Relaxed surfaces of LaNiAs2 (I-4m2)

Miller indices refer to the conventional cell with roughly a = 4.1 Å, c = 9.7 Å. A slab's termination, or an adsorbate's site, needn't be the most stable one. Unless it was free, the lattice is the bulk crystal's, which may come from another functional.

A (110) slab (12 As, 6 La and 6 Ni atoms), relaxed in RPBE:
24
Lattice="5.9137 0 0 0 9.7609 0 0 0 24.5105" pbc="T T F"
As 3.028 6.149 9.192
As 5.843 8.492 9.192
La 2.946 0.174 9.361
As 0.044 1.274 9.392
As 2.913 3.606 9.392
La 0.01 4.707 9.361
Ni 1.478 7.321 10.62
Ni 4.435 7.321 10.735
Ni 4.435 2.44 10.819
As 0.057 6.221 12.228
As 2.9 8.42 12.228
La 0.006 0 12.255
As 2.9 1.341 12.283
As 0.057 3.54 12.283
La 2.951 4.88 12.255
Ni 4.435 7.321 13.692
Ni 4.435 2.44 13.775
Ni 1.478 2.44 13.89
La 0.01 5.054 15.15
As 2.913 6.155 15.118
As 0.044 8.487 15.118
La 2.946 9.587 15.15
As 5.843 1.269 15.318
As 3.028 3.612 15.318

A (110) slab with H added as an adsorbate (24 As, 1 H, 12 La and 12 Ni atoms), relaxed in RPBE with the first 30 atoms held:
49
Lattice="5.9137 9.7609 0 -5.9137 9.7609 0 0 0 24.5105" pbc="T T F"
As -2.886 6.149 7.942
As 3.028 6.149 7.942
As -0.071 8.492 7.942
As -0.071 18.253 7.942
As 0.044 1.274 8.142
La 0.01 4.707 8.111
La -2.967 9.935 8.111
La 2.946 9.935 8.111
As 0.044 11.035 8.142
As -3.001 13.367 8.142
As 2.913 13.367 8.142
La 0.01 14.467 8.111
Ni -4.435 7.321 9.37
Ni 1.478 7.321 9.37
Ni -1.478 7.321 9.485
Ni 4.435 7.321 9.485
Ni -1.478 2.44 9.569
Ni -1.478 12.201 9.569
As 0.057 3.54 11.033
La 2.951 4.88 11.005
As 0.057 6.221 10.978
As -3.014 8.42 10.978
As 2.9 8.42 10.978
La -5.908 9.761 11.005
La 0.006 9.761 11.005
As -3.014 11.102 11.033
As 2.9 11.102 11.033
As 0.057 13.3 11.033
La 2.951 14.641 11.005
As 0.057 15.982 10.978
Ni -1.48 7.326 12.43
Ni -1.473 17.082 12.443
Ni -1.466 12.197 12.516
Ni 4.415 12.222 12.536
Ni 1.473 2.446 12.637
Ni 1.472 12.209 12.631
La 0.057 5.041 13.88
As 2.92 6.154 13.868
As 0 8.492 13.908
La 2.932 9.583 13.893
La -2.982 9.667 13.893
La -0.052 14.75 13.904
As 0.02 18.274 13.895
As -2.944 6.276 13.968
As -0.09 1.287 14.066
As -0.062 11.04 14.07
As 2.974 13.334 14.07
As -2.881 13.363 14.077
H -2.05 6.093 15.248

A (110) slab with H added as an adsorbate (24 As, 1 H, 12 La and 12 Ni atoms), relaxed in RPBE with the first 30 atoms held:
49
Lattice="5.9137 9.7609 0 -5.9137 9.7609 0 0 0 24.5105" pbc="T T F"
As -2.886 6.149 7.942
As 3.028 6.149 7.942
As -0.071 8.492 7.942
As -0.071 18.253 7.942
As 0.044 1.274 8.142
La 0.01 4.707 8.111
La -2.967 9.935 8.111
La 2.946 9.935 8.111
As 0.044 11.035 8.142
As -3.001 13.367 8.142
As 2.913 13.367 8.142
La 0.01 14.467 8.111
Ni -4.435 7.321 9.37
Ni 1.478 7.321 9.37
Ni -1.478 7.321 9.485
Ni 4.435 7.321 9.485
Ni -1.478 2.44 9.569
Ni -1.478 12.201 9.569
As 0.057 3.54 11.033
La 2.951 4.88 11.005
As 0.057 6.221 10.978
As -3.014 8.42 10.978
As 2.9 8.42 10.978
La -5.908 9.761 11.005
La 0.006 9.761 11.005
As -3.014 11.102 11.033
As 2.9 11.102 11.033
As 0.057 13.3 11.033
La 2.951 14.641 11.005
As 0.057 15.982 10.978
Ni -1.473 7.323 12.42
Ni -1.46 2.435 12.539
Ni 4.401 7.276 12.452
Ni -1.396 12.146 12.536
Ni 1.401 2.397 12.646
Ni 1.465 12.202 12.656
La -0.006 5.096 13.893
As -2.963 6.159 13.883
As 0.054 8.467 13.869
La -2.977 9.522 13.882
La 2.941 9.595 13.898
As -2.899 13.316 13.918
La 0.075 14.867 13.888
As 0.014 18.223 13.874
As 2.967 6.127 14.018
As -0.09 1.238 14.105
As -0.053 11.001 14.114
As 3.035 13.364 14.07
H -2.802 13.012 15.436

A (110) slab with S added as an adsorbate (24 As, 12 La, 12 Ni and 1 S atoms), relaxed in RPBE with the first 30 atoms held:
49
Lattice="5.9137 9.7609 0 -5.9137 9.7609 0 0 0 24.5105" pbc="T T F"
As -2.886 6.149 7.942
As 3.028 6.149 7.942
As -0.071 8.492 7.942
As -0.071 18.253 7.942
As 0.044 1.274 8.142
La 0.01 4.707 8.111
La -2.967 9.935 8.111
La 2.946 9.935 8.111
As 0.044 11.035 8.142
As -3.001 13.367 8.142
As 2.913 13.367 8.142
La 0.01 14.467 8.111
Ni -4.435 7.321 9.37
Ni 1.478 7.321 9.37
Ni -1.478 7.321 9.485
Ni 4.435 7.321 9.485
Ni -1.478 2.44 9.569
Ni -1.478 12.201 9.569
As 0.057 3.54 11.033
La 2.951 4.88 11.005
As 0.057 6.221 10.978
As -3.014 8.42 10.978
As 2.9 8.42 10.978
La -5.908 9.761 11.005
La 0.006 9.761 11.005
As -3.014 11.102 11.033
As 2.9 11.102 11.033
As 0.057 13.3 11.033
La 2.951 14.641 11.005
As 0.057 15.982 10.978
Ni -1.474 7.324 12.398
Ni -1.46 2.459 12.547
Ni 4.433 7.318 12.45
Ni -1.491 12.188 12.531
Ni -4.436 12.197 12.641
Ni 1.465 12.206 12.642
As 0.171 8.481 13.732
As -3.052 6.244 13.829
As 2.9 6.158 13.87
La 2.973 9.621 13.902
La -0.071 14.746 13.927
As 0.059 18.239 13.862
La -2.9 9.467 14.028
As -0.041 1.252 14.063
La -0.08 5.229 14.096
As -0.079 11.005 14.063
As 2.992 13.347 14.055
As -2.917 13.377 14.069
S -2.131 6.668 15.838

A (110) slab (20 As, 10 La and 10 Ni atoms), relaxed in r2SCAN with the first 22 atoms held:
40
Lattice="5.8483 0 0 0 9.5986 0 0 0 30.2607" pbc="T T F"
La 0 0 12.206
As 2.924 1.298 12.206
As 0 3.501 12.206
La 2.924 4.799 12.206
As 0 6.097 12.206
As 2.924 8.301 12.206
Ni 1.462 2.4 13.668
Ni 4.386 7.199 13.668
La 2.924 0 15.13
As 0 1.298 15.13
As 2.924 3.501 15.13
La 0 4.799 15.13
As 2.924 6.097 15.13
As 0 8.301 15.13
Ni 4.386 2.4 16.592
Ni 1.462 7.199 16.592
La 0 0 18.054
As 2.924 1.298 18.054
As 0 3.501 18.054
La 2.924 4.799 18.054
As 0 6.097 18.054
As 2.924 8.301 18.054
As 2.959 6.072 9.246
As 5.813 8.326 9.246
La 2.892 0.177 9.314
As 0.016 1.234 9.341
As 2.908 3.565 9.341
La 0.032 4.623 9.314
Ni 4.386 2.4 10.744
Ni 1.462 7.199 10.683
Ni 4.386 7.199 10.731
Ni 4.386 2.4 19.53
Ni 4.386 7.199 19.516
Ni 1.462 2.4 19.578
La 0.032 4.976 20.947
As 2.908 6.033 20.92
As 0.016 8.364 20.92
La 2.892 9.422 20.947
As 5.813 1.273 21.014
As 2.959 3.526 21.014

A (110) slab (10 As, 5 La and 5 Ni atoms), relaxed in r2SCAN with the first 8 atoms held:
20
Lattice="5.6199 0 0 -2.577 4.9943 0 0 0 28.7986" pbc="T T F"
Ni 2.81 0 12.206
La 0 0 13.668
As 2.63 1.822 13.668
As 0.413 3.173 13.668
Ni -1.288 2.497 15.13
As 4.511 0.675 16.592
La 1.521 2.497 16.592
As -1.469 4.319 16.592
La 0 0 7.878
As 2.528 1.766 7.931
As 0.515 3.228 7.931
Ni -1.288 2.497 9.226
As 4.505 0.66 10.709
As -1.462 4.334 10.709
La 1.521 2.497 10.78
Ni 2.81 0 18.095
Ni -1.288 2.497 18.066
La 0 0 19.531
As 2.617 1.839 19.552
As 0.425 3.155 19.552
